Relaxed structures: F-43m InSb(110) on Fm-3m PrN(100)

4 cells of InSb(110) on 9 of PrN(100), with [1-11] along [011]; the film is strained by +3.5% and −2.4% in the plane and −0.6% along its normal. The learned potential PET-MAD placed the film on the substrate, for up to three pairs of terminations. DFT then relaxed up to 6 Å on each side of the interface, with the rest of the substrate held and the rest of the film rigid, and the same atoms of each slab alone.

The interface (40 In, 81 N, 81 Pr and 40 Sb atoms), relaxed in r2SCAN+rVV10:
242
Lattice="-11.0358 0 0 -3.6786 -11.0358 0 0 0 57.6" pbc="T T F"
Pr -14.713 -11.034 6.557
Pr -11.034 -11.034 6.557
Pr -7.356 -11.034 6.557
Pr -11.034 -7.356 6.557
Pr -7.356 -7.356 6.557
Pr -3.677 -7.356 6.557
Pr -11.034 -3.677 6.557
Pr -7.356 -3.677 6.557
Pr -3.677 -3.677 6.557
N -12.879 -9.205 6.666
N -9.201 -9.205 6.666
N -5.522 -9.205 6.666
N -9.201 -5.526 6.666
N -5.522 -5.526 6.666
N -1.843 -5.526 6.666
N -9.201 -1.848 6.666
N -5.522 -1.848 6.666
N -1.843 -1.848 6.666
N -11.038 -11.034 9.032
N -7.36 -11.034 9.032
N -3.681 -11.034 9.032
N -11.038 -7.355 9.032
N -7.36 -7.355 9.032
N -3.681 -7.355 9.032
N -11.038 -3.676 9.032
N -7.36 -3.676 9.032
N -3.681 -3.676 9.032
Pr -12.874 -9.197 9.123
Pr -9.195 -9.197 9.123
Pr -5.516 -9.197 9.123
Pr -12.874 -5.518 9.123
Pr -9.195 -5.518 9.123
Pr -5.516 -5.518 9.123
Pr -9.195 -1.84 9.123
Pr -5.516 -1.84 9.123
Pr -1.838 -1.84 9.123
N -12.875 -9.197 11.755
N -9.197 -9.197 11.755
N -5.518 -9.197 11.755
Pr -11.036 -7.357 11.755
Pr -7.357 -7.357 11.755
Pr -3.679 -7.357 11.755
N -9.197 -5.518 11.755
N -5.518 -5.518 11.755
N -1.839 -5.518 11.755
Pr -11.036 -3.679 11.755
Pr -7.357 -3.679 11.755
Pr -3.679 -3.679 11.755
N -9.197 -1.839 11.755
N -5.518 -1.839 11.755
N -1.839 -1.839 11.755
Pr -7.357 0 11.755
Pr -3.679 0 11.755
Pr 0 0 11.755
Pr -12.875 -9.197 14.357
Pr -9.197 -9.197 14.357
Pr -5.518 -9.197 14.357
N -11.036 -7.357 14.357
N -7.357 -7.357 14.357
N -3.679 -7.357 14.357
Pr -9.197 -5.518 14.357
Pr -5.518 -5.518 14.357
Pr -1.839 -5.518 14.357
N -11.036 -3.679 14.357
N -7.357 -3.679 14.357
N -3.679 -3.679 14.357
Pr -9.197 -1.839 14.357
Pr -5.518 -1.839 14.357
Pr -1.839 -1.839 14.357
N -7.357 0 14.357
N -3.679 0 14.357
N 0 0 14.357
N -12.875 -9.197 16.958
N -9.197 -9.197 16.958
N -5.518 -9.197 16.958
Pr -11.036 -7.357 16.958
Pr -7.357 -7.357 16.958
Pr -3.679 -7.357 16.958
N -9.197 -5.518 16.958
N -5.518 -5.518 16.958
N -1.839 -5.518 16.958
Pr -11.036 -3.679 16.958
Pr -7.357 -3.679 16.958
Pr -3.679 -3.679 16.958
N -9.197 -1.839 16.958
N -5.518 -1.839 16.958
N -1.839 -1.839 16.958
Pr -7.357 0 16.958
Pr -3.679 0 16.958
Pr 0 0 16.958
Pr -12.875 -9.197 19.559
Pr -9.197 -9.197 19.559
Pr -5.518 -9.197 19.559
N -11.036 -7.357 19.559
N -7.357 -7.357 19.559
N -3.679 -7.357 19.559
Pr -9.197 -5.518 19.559
Pr -5.518 -5.518 19.559
Pr -1.839 -5.518 19.559
N -11.036 -3.679 19.559
N -7.357 -3.679 19.559
N -3.679 -3.679 19.559
Pr -9.197 -1.839 19.559
Pr -5.518 -1.839 19.559
Pr -1.839 -1.839 19.559
N -7.357 0 19.559
N -3.679 0 19.559
N 0 0 19.559
N -12.875 -9.197 22.16
N -9.197 -9.197 22.16
N -5.518 -9.197 22.16
Pr -11.036 -7.357 22.16
Pr -7.357 -7.357 22.16
Pr -3.679 -7.357 22.16
N -9.197 -5.518 22.16
N -5.518 -5.518 22.16
N -1.839 -5.518 22.16
Pr -11.036 -3.679 22.16
Pr -7.357 -3.679 22.16
Pr -3.679 -3.679 22.16
N -9.197 -1.839 22.16
N -5.518 -1.839 22.16
N -1.839 -1.839 22.16
Pr -7.357 0 22.16
Pr -3.679 0 22.16
Pr 0 0 22.16
Pr -5.533 -9.193 24.747
Pr -5.512 -5.507 24.729
Pr -1.845 -5.527 24.733
Pr -5.539 -1.835 24.749
N -7.328 -11.011 24.842
Pr -12.857 -9.19 24.755
Pr -9.191 -9.188 24.758
N -7.391 -7.395 24.784
N -3.656 -7.29 24.804
Pr -9.197 -5.542 24.766
N -3.666 -3.69 24.836
N -7.367 -3.636 24.827
Pr -9.187 -1.851 24.77
Pr -1.828 -1.824 24.804
N -7.395 -0.056 24.828
N -11.045 -7.337 24.874
N -11.052 -3.689 24.86
N -11.029 -0.021 24.856
N -12.988 -9.075 27.096
N -5.58 -5.626 27.084
N -9.254 -9.327 27.181
N -5.497 -9.176 27.206
N -9.152 -5.447 27.161
N -1.824 -1.9 27.242
N -5.48 -1.781 27.177
Pr -3.667 -10.869 27.334
Pr -7.339 -7.327 27.292
Pr -3.725 -7.341 27.318
Pr -10.963 -3.784 27.32
Pr -3.796 -3.595 27.302
Pr -7.28 -0.053 27.328
Pr -7.401 -10.965 27.355
Pr -11.042 -7.478 27.428
Pr -7.335 -3.775 27.392
N -9.169 -1.941 27.552
N -12.861 -5.538 27.675
Sb -1.671 -1.935 29.456
In -2.213 -4.998 29.803
In -9.592 -1.757 29.769
Sb -12.538 -10.011 30.13
Sb -5.198 -4.711 30.107
Sb -8.916 -7.476 30.253
In -6.167 -7.255 30.808
In -9.854 -10.02 30.922
In -2.016 -0.813 32.249
Sb -8.788 -3.211 32.256
Sb -12.393 -6.036 32.356
In -9.564 -5.946 32.537
In -5.939 -3.377 32.477
Sb -5.011 -9.033 32.572
In -13.244 -8.754 32.554
Sb -4.875 -0.743 32.592
Sb -12.411 -10.268 34.772
In -9.605 -10.234 34.772
Sb -8.732 -7.509 34.772
In -5.926 -7.475 34.772
Sb -5.053 -4.75 34.772
In -2.247 -4.716 34.772
In -9.605 -1.957 34.772
Sb -1.375 -1.991 34.772
In -13.283 -8.855 37.067
Sb -5.053 -8.888 37.067
Sb -12.411 -6.129 37.067
In -9.605 -6.096 37.067
Sb -8.732 -3.37 37.067
In -5.926 -3.337 37.067
Sb -5.053 -0.611 37.067
In -2.247 -0.578 37.067
Sb -12.411 -10.268 39.362
In -9.605 -10.234 39.362
Sb -8.732 -7.509 39.362
In -5.926 -7.475 39.362
Sb -5.053 -4.75 39.362
In -2.247 -4.716 39.362
In -9.605 -1.957 39.362
Sb -1.375 -1.991 39.362
In -13.283 -8.855 41.657
Sb -5.053 -8.888 41.656
Sb -12.411 -6.129 41.656
In -9.605 -6.096 41.657
Sb -8.732 -3.37 41.656
In -5.926 -3.337 41.657
Sb -5.053 -0.611 41.656
In -2.247 -0.578 41.657
Sb -12.411 -10.268 43.951
In -9.605 -10.234 43.952
Sb -8.732 -7.509 43.951
In -5.926 -7.475 43.952
Sb -5.053 -4.75 43.951
In -2.247 -4.716 43.952
In -9.605 -1.957 43.952
Sb -1.375 -1.991 43.951
In -13.283 -8.855 46.246
Sb -5.053 -8.888 46.246
Sb -12.411 -6.129 46.246
In -9.605 -6.096 46.246
Sb -8.732 -3.37 46.246
In -5.926 -3.337 46.246
Sb -5.053 -0.611 46.246
In -2.247 -0.578 46.246
Sb -12.392 -10.315 48.51
Sb -8.713 -7.556 48.51
Sb -5.035 -4.797 48.51
Sb -1.356 -2.038 48.51
In -9.583 -10.282 48.602
In -5.905 -7.523 48.602
In -2.226 -4.764 48.602
In -9.583 -2.006 48.602
In -13.566 -8.473 50.254
In -9.887 -5.714 50.254
In -6.208 -2.955 50.254
In -2.53 -0.196 50.254
Sb -5.184 -8.752 51.078
Sb -12.541 -5.994 51.078
Sb -8.863 -3.235 51.078
Sb -5.184 -0.476 51.078

The strained slab of F-43m InSb(110) alone (40 In and 40 Sb atoms), relaxed in r2SCAN+rVV10:
80
Lattice="-11.0358 0 0 -3.6786 -11.0358 0 0 0 34.56" pbc="T T F"
Sb -12.582 -10.125 6.694
Sb -8.901 -7.368 6.696
Sb -5.219 -4.608 6.697
Sb -1.543 -1.846 6.693
In -9.923 -9.86 7.526
In -6.242 -7.101 7.525
In -2.56 -4.34 7.526
In -9.921 -1.583 7.525
In -13.289 -8.917 9.174
In -9.611 -6.157 9.175
In -5.932 -3.398 9.175
In -2.253 -0.64 9.174
Sb -5.068 -8.941 9.281
Sb -12.426 -6.182 9.281
Sb -8.747 -3.423 9.281
Sb -5.068 -0.663 9.281
Sb -12.446 -10.269 11.543
In -9.639 -10.235 11.543
Sb -8.767 -7.51 11.543
In -5.961 -7.476 11.543
Sb -5.088 -4.751 11.543
In -2.282 -4.718 11.543
In -9.639 -1.959 11.543
Sb -1.41 -1.992 11.543
In -13.318 -8.856 13.838
Sb -5.088 -8.889 13.837
Sb -12.445 -6.13 13.837
In -9.639 -6.097 13.838
Sb -8.767 -3.372 13.837
In -5.961 -3.338 13.838
Sb -5.088 -0.613 13.837
In -2.282 -0.579 13.838
Sb -12.446 -10.269 16.132
In -9.639 -10.235 16.133
Sb -8.767 -7.51 16.132
In -5.961 -7.476 16.133
Sb -5.088 -4.751 16.132
In -2.282 -4.718 16.133
In -9.639 -1.959 16.133
Sb -1.41 -1.992 16.132
In -13.318 -8.856 18.427
Sb -5.088 -8.889 18.427
Sb -12.445 -6.13 18.427
In -9.639 -6.097 18.427
Sb -8.767 -3.372 18.427
In -5.961 -3.338 18.427
Sb -5.088 -0.613 18.427
In -2.282 -0.579 18.427
Sb -12.446 -10.269 20.722
In -9.639 -10.235 20.722
Sb -8.767 -7.51 20.722
In -5.961 -7.476 20.722
Sb -5.088 -4.751 20.722
In -2.282 -4.718 20.722
In -9.639 -1.959 20.722
Sb -1.41 -1.992 20.722
In -13.318 -8.856 23.017
Sb -5.088 -8.889 23.017
Sb -12.445 -6.13 23.017
In -9.639 -6.097 23.017
Sb -8.767 -3.372 23.017
In -5.961 -3.338 23.017
Sb -5.088 -0.613 23.017
In -2.282 -0.579 23.017
Sb -12.427 -10.316 25.281
Sb -8.748 -7.557 25.281
Sb -5.07 -4.798 25.281
Sb -1.391 -2.039 25.281
In -9.618 -10.284 25.372
In -5.939 -7.525 25.372
In -2.261 -4.766 25.372
In -9.618 -2.007 25.372
In -13.601 -8.474 27.024
In -9.922 -5.715 27.024
In -6.243 -2.956 27.024
In -2.565 -0.197 27.024
Sb -5.219 -8.754 27.849
Sb -12.576 -5.995 27.849
Sb -8.897 -3.236 27.849
Sb -5.219 -0.477 27.849
